Relaxed structures from a DFT study of Ta(HBr)NBr adsorbed on N-terminated ε-TaN(10-11)

They can include metastable forms and reference structures, such as a clean host or a free molecule. Learned potentials proposed many of the starting structures, and made any amorphous part.

A slab (Br2HN49Ta49), relaxed in rev-vdW-DF2 with the first 56 atoms held:
101
Lattice="10.7408 0 0 0 10.4199 0 0 0 27.5" pbc="T T F"
N 3.712 1.023 6
N 9.083 3.628 6
N 3.712 6.233 6
N 9.083 8.838 6
Ta 5.541 0 6.553
Ta 0.17 2.605 6.553
Ta 5.541 5.21 6.553
Ta 0.17 7.815 6.553
Ta 2.224 0 6.961
N 7.594 0.559 6.961
Ta 7.594 2.605 6.961
N 2.224 3.164 6.961
Ta 2.224 5.21 6.961
N 7.594 5.769 6.961
Ta 7.594 7.815 6.961
N 2.224 8.374 6.961
Ta 9.648 0 7.369
Ta 4.277 2.605 7.369
Ta 9.648 5.21 7.369
Ta 4.277 7.815 7.369
N 0.735 1.023 7.922
N 6.106 3.628 7.922
N 0.735 6.233 7.922
N 6.106 8.838 7.922
N 5.292 1.023 8.447
N 10.662 3.628 8.447
N 5.292 6.233 8.447
N 10.662 8.838 8.447
Ta 7.12 0 9
Ta 1.75 2.605 9
Ta 7.12 5.21 9
Ta 1.75 7.815 9
Ta 3.803 0 9.408
N 9.174 0.559 9.408
Ta 9.174 2.605 9.408
N 3.803 3.164 9.408
Ta 3.803 5.21 9.408
N 9.174 5.769 9.408
Ta 9.174 7.815 9.408
N 3.803 8.374 9.408
Ta 0.486 0 9.816
Ta 5.857 2.605 9.816
Ta 0.486 5.21 9.816
Ta 5.857 7.815 9.816
N 2.315 1.023 10.369
N 7.685 3.628 10.369
N 2.315 6.233 10.369
N 7.685 8.838 10.369
N 6.872 1.023 10.894
N 1.501 3.628 10.894
N 6.872 6.233 10.894
N 1.501 8.838 10.894
Ta 8.7 0 11.447
Ta 3.33 2.605 11.447
Ta 8.7 5.21 11.447
Ta 3.33 7.815 11.447
N 5.38 3.166 11.846
Ta 0.03 7.789 11.85
N 5.389 8.373 11.849
N 0.007 0.553 11.852
Ta 0.009 2.597 11.862
Ta 5.387 5.206 11.861
N 0.021 5.748 11.867
Ta 5.394 10.414 11.863
Ta 7.441 2.584 12.272
Ta 2.086 5.225 12.281
Ta 7.453 7.817 12.262
Ta 2.057 10.414 12.265
N 3.88 1.013 12.782
N 9.258 3.618 12.819
N 3.903 6.246 12.807
N 9.294 8.826 12.788
N 8.422 6.208 13.33
N 3.053 8.823 13.337
N 8.435 0.988 13.351
N 3.023 3.604 13.355
Ta 4.891 2.601 13.874
Ta 10.367 5.198 13.944
Ta 4.989 7.85 13.918
Ta 10.351 10.41 13.929
N 1.631 0.557 14.345
Ta 1.469 2.572 14.255
N 6.959 3.174 14.291
Ta 6.886 5.232 14.277
N 1.653 5.803 14.336
Ta 1.507 7.808 14.274
N 7.04 8.414 14.313
Ta 6.893 10.412 14.281
Ta 3.722 0.017 14.592
Ta 9.108 7.836 14.595
Ta 9.047 2.568 14.707
Ta 3.765 5.21 14.671
N 0.018 3.562 15.142
N 5.428 6.268 15.118
N 0.008 8.778 15.168
N 5.381 0.996 15.338
N 4.694 3.689 15.716
Ta 6.268 2.577 16.188
Br 8.579 2.56 17.44
Br 5.035 2.655 18.679
H 6.044 2.2 19.615

A slab (Br2HN49Ta49), relaxed in rev-vdW-DF2 with the first 56 atoms held:
101
Lattice="10.7408 0 0 0 10.4199 0 0 0 27.5" pbc="T T F"
N 3.712 1.023 6
N 9.083 3.628 6
N 3.712 6.233 6
N 9.083 8.838 6
Ta 5.541 0 6.553
Ta 0.17 2.605 6.553
Ta 5.541 5.21 6.553
Ta 0.17 7.815 6.553
Ta 2.224 0 6.961
N 7.594 0.559 6.961
Ta 7.594 2.605 6.961
N 2.224 3.164 6.961
Ta 2.224 5.21 6.961
N 7.594 5.769 6.961
Ta 7.594 7.815 6.961
N 2.224 8.374 6.961
Ta 9.648 0 7.369
Ta 4.277 2.605 7.369
Ta 9.648 5.21 7.369
Ta 4.277 7.815 7.369
N 0.735 1.023 7.922
N 6.106 3.628 7.922
N 0.735 6.233 7.922
N 6.106 8.838 7.922
N 5.292 1.023 8.447
N 10.662 3.628 8.447
N 5.292 6.233 8.447
N 10.662 8.838 8.447
Ta 7.12 0 9
Ta 1.75 2.605 9
Ta 7.12 5.21 9
Ta 1.75 7.815 9
Ta 3.803 0 9.408
N 9.174 0.559 9.408
Ta 9.174 2.605 9.408
N 3.803 3.164 9.408
Ta 3.803 5.21 9.408
N 9.174 5.769 9.408
Ta 9.174 7.815 9.408
N 3.803 8.374 9.408
Ta 0.486 0 9.816
Ta 5.857 2.605 9.816
Ta 0.486 5.21 9.816
Ta 5.857 7.815 9.816
N 2.315 1.023 10.369
N 7.685 3.628 10.369
N 2.315 6.233 10.369
N 7.685 8.838 10.369
N 6.872 1.023 10.894
N 1.501 3.628 10.894
N 6.872 6.233 10.894
N 1.501 8.838 10.894
Ta 8.7 0 11.447
Ta 3.33 2.605 11.447
Ta 8.7 5.21 11.447
Ta 3.33 7.815 11.447
N 0.014 0.557 11.839
N 0.01 5.776 11.847
Ta 5.385 10.411 11.844
Ta 0.024 2.594 11.859
N 5.384 3.152 11.857
Ta 5.393 5.191 11.851
Ta 0.01 7.82 11.872
N 5.38 8.371 11.856
Ta 7.438 7.807 12.246
Ta 7.441 2.607 12.276
Ta 2.07 5.219 12.261
Ta 2.073 10.408 12.268
N 3.917 1.016 12.798
N 9.274 3.63 12.787
N 3.904 6.226 12.787
N 9.271 8.861 12.8
N 3.047 3.613 13.331
N 8.396 6.178 13.348
N 8.407 1.001 13.365
N 3.018 8.79 13.353
Ta 10.371 0.05 13.905
Ta 4.996 2.592 13.943
Ta 10.361 5.223 13.905
Ta 4.959 7.833 13.919
N 1.648 0.583 14.312
Ta 1.526 2.614 14.261
N 7 3.198 14.325
Ta 6.84 5.2 14.263
N 1.645 5.849 14.303
Ta 1.437 7.852 14.313
N 6.959 8.356 14.256
Ta 6.947 10.351 14.397
Ta 3.749 0.028 14.612
Ta 3.716 5.248 14.592
Ta 9.029 7.82 14.615
Ta 9.08 2.639 14.651
N 0.055 3.643 15.112
N 5.397 0.949 15.178
N 5.345 6.19 15.16
N 10.687 8.849 15.366
N 9.833 1.103 15.743
Ta 9.288 9.919 16.489
Br 8.569 6.412 16.973
H 7.975 7.392 17.946
Br 8.127 9.674 18.713

A slab (Br2HN49Ta49), relaxed in rev-vdW-DF2 with the first 56 atoms held:
101
Lattice="10.7408 0 0 0 10.4199 0 0 0 27.5" pbc="T T F"
N 3.712 1.023 6
N 9.083 3.628 6
N 3.712 6.233 6
N 9.083 8.838 6
Ta 5.541 0 6.553
Ta 0.17 2.605 6.553
Ta 5.541 5.21 6.553
Ta 0.17 7.815 6.553
Ta 2.224 0 6.961
N 7.594 0.559 6.961
Ta 7.594 2.605 6.961
N 2.224 3.164 6.961
Ta 2.224 5.21 6.961
N 7.594 5.769 6.961
Ta 7.594 7.815 6.961
N 2.224 8.374 6.961
Ta 9.648 0 7.369
Ta 4.277 2.605 7.369
Ta 9.648 5.21 7.369
Ta 4.277 7.815 7.369
N 0.735 1.023 7.922
N 6.106 3.628 7.922
N 0.735 6.233 7.922
N 6.106 8.838 7.922
N 5.292 1.023 8.447
N 10.662 3.628 8.447
N 5.292 6.233 8.447
N 10.662 8.838 8.447
Ta 7.12 0 9
Ta 1.75 2.605 9
Ta 7.12 5.21 9
Ta 1.75 7.815 9
Ta 3.803 0 9.408
N 9.174 0.559 9.408
Ta 9.174 2.605 9.408
N 3.803 3.164 9.408
Ta 3.803 5.21 9.408
N 9.174 5.769 9.408
Ta 9.174 7.815 9.408
N 3.803 8.374 9.408
Ta 0.486 0 9.816
Ta 5.857 2.605 9.816
Ta 0.486 5.21 9.816
Ta 5.857 7.815 9.816
N 2.315 1.023 10.369
N 7.685 3.628 10.369
N 2.315 6.233 10.369
N 7.685 8.838 10.369
N 6.872 1.023 10.894
N 1.501 3.628 10.894
N 6.872 6.233 10.894
N 1.501 8.838 10.894
Ta 8.7 0 11.447
Ta 3.33 2.605 11.447
Ta 8.7 5.21 11.447
Ta 3.33 7.815 11.447
Ta 0.02 2.6 11.844
N 5.392 3.183 11.8
Ta 0.016 7.809 11.849
N 0.015 0.561 11.861
Ta 5.376 5.212 11.861
N 0.015 5.768 11.857
N 5.377 8.361 11.861
Ta 5.393 10.404 11.861
Ta 2.071 0 12.275
Ta 7.457 2.599 12.25
Ta 2.074 5.219 12.279
Ta 7.43 7.808 12.267
N 3.908 1.016 12.793
N 9.29 3.629 12.787
N 3.88 6.234 12.824
N 9.264 8.836 12.792
N 8.402 0.982 13.335
N 3.062 3.591 13.31
N 8.399 6.204 13.347
N 3.043 8.807 13.398
Ta 5.039 2.602 13.846
Ta 10.33 0.04 13.93
Ta 10.355 5.224 13.946
Ta 4.979 7.772 13.936
N 1.6 0.621 14.289
N 7.048 3.194 14.286
Ta 6.838 5.2 14.276
N 1.602 5.827 14.289
Ta 1.459 7.822 14.255
N 6.983 8.396 14.321
Ta 6.844 10.416 14.287
Ta 1.572 2.635 14.431
Ta 9.115 2.635 14.595
Ta 9.084 7.86 14.594
Ta 3.646 0.095 14.687
Ta 3.656 5.046 14.723
N 5.41 1.059 15.246
N 10.694 3.615 15.184
N 5.326 6.144 15.164
N 10.719 8.807 15.16
N 2.742 3.668 15.99
Ta 4.046 2.359 16.364
Br 3.257 10.388 17.372
Br 6.137 2.848 18.039
H 6.496 1.66 18.836

A slab (Br2HN49Ta49), relaxed in rev-vdW-DF2 with the first 56 atoms held:
101
Lattice="10.7408 0 0 0 10.4199 0 0 0 27.5" pbc="T T F"
N 3.712 1.023 6
N 9.083 3.628 6
N 3.712 6.233 6
N 9.083 8.838 6
Ta 5.541 0 6.553
Ta 0.17 2.605 6.553
Ta 5.541 5.21 6.553
Ta 0.17 7.815 6.553
Ta 2.224 0 6.961
N 7.594 0.559 6.961
Ta 7.594 2.605 6.961
N 2.224 3.164 6.961
Ta 2.224 5.21 6.961
N 7.594 5.769 6.961
Ta 7.594 7.815 6.961
N 2.224 8.374 6.961
Ta 9.648 0 7.369
Ta 4.277 2.605 7.369
Ta 9.648 5.21 7.369
Ta 4.277 7.815 7.369
N 0.735 1.023 7.922
N 6.106 3.628 7.922
N 0.735 6.233 7.922
N 6.106 8.838 7.922
N 5.292 1.023 8.447
N 10.662 3.628 8.447
N 5.292 6.233 8.447
N 10.662 8.838 8.447
Ta 7.12 0 9
Ta 1.75 2.605 9
Ta 7.12 5.21 9
Ta 1.75 7.815 9
Ta 3.803 0 9.408
N 9.174 0.559 9.408
Ta 9.174 2.605 9.408
N 3.803 3.164 9.408
Ta 3.803 5.21 9.408
N 9.174 5.769 9.408
Ta 9.174 7.815 9.408
N 3.803 8.374 9.408
Ta 0.486 0 9.816
Ta 5.857 2.605 9.816
Ta 0.486 5.21 9.816
Ta 5.857 7.815 9.816
N 2.315 1.023 10.369
N 7.685 3.628 10.369
N 2.315 6.233 10.369
N 7.685 8.838 10.369
N 6.872 1.023 10.894
N 1.501 3.628 10.894
N 6.872 6.233 10.894
N 1.501 8.838 10.894
Ta 8.7 0 11.447
Ta 3.33 2.605 11.447
Ta 8.7 5.21 11.447
Ta 3.33 7.815 11.447
N 5.384 3.167 11.845
Ta 0.021 7.796 11.846
N 0.006 0.556 11.853
Ta 0.015 2.599 11.86
Ta 5.387 5.206 11.857
N 0.019 5.756 11.864
N 5.382 8.371 11.858
Ta 5.392 10.414 11.869
Ta 7.436 2.606 12.275
Ta 2.074 5.215 12.269
Ta 7.441 7.814 12.258
Ta 2.067 10.415 12.253
N 3.914 1.037 12.812
N 9.272 3.629 12.806
N 3.897 6.236 12.798
N 9.276 8.827 12.785
N 8.424 6.219 13.321
N 3.035 8.808 13.345
N 8.407 0.986 13.353
N 3.027 3.6 13.352
Ta 4.961 2.64 13.9
Ta 10.36 5.199 13.94
Ta 4.968 7.815 13.928
Ta 10.321 10.418 13.922
N 1.596 0.547 14.277
Ta 1.514 2.558 14.307
N 6.977 3.215 14.293
Ta 6.893 5.229 14.262
N 1.628 5.805 14.323
Ta 1.49 7.813 14.27
N 7 8.394 14.308
Ta 6.883 10.392 14.283
Ta 3.63 0.049 14.62
Ta 9.085 7.846 14.594
Ta 9.083 2.623 14.656
Ta 3.676 5.222 14.673
N 5.401 6.193 15.128
N 0.022 3.563 15.16
N 10.736 8.787 15.156
N 5.463 1.009 15.366
N 4.133 3.584 15.785
Ta 4.309 1.915 16.637
Br 8.493 2.002 17.251
H 8.572 3.269 18.008
Br 4.042 1.482 19.061
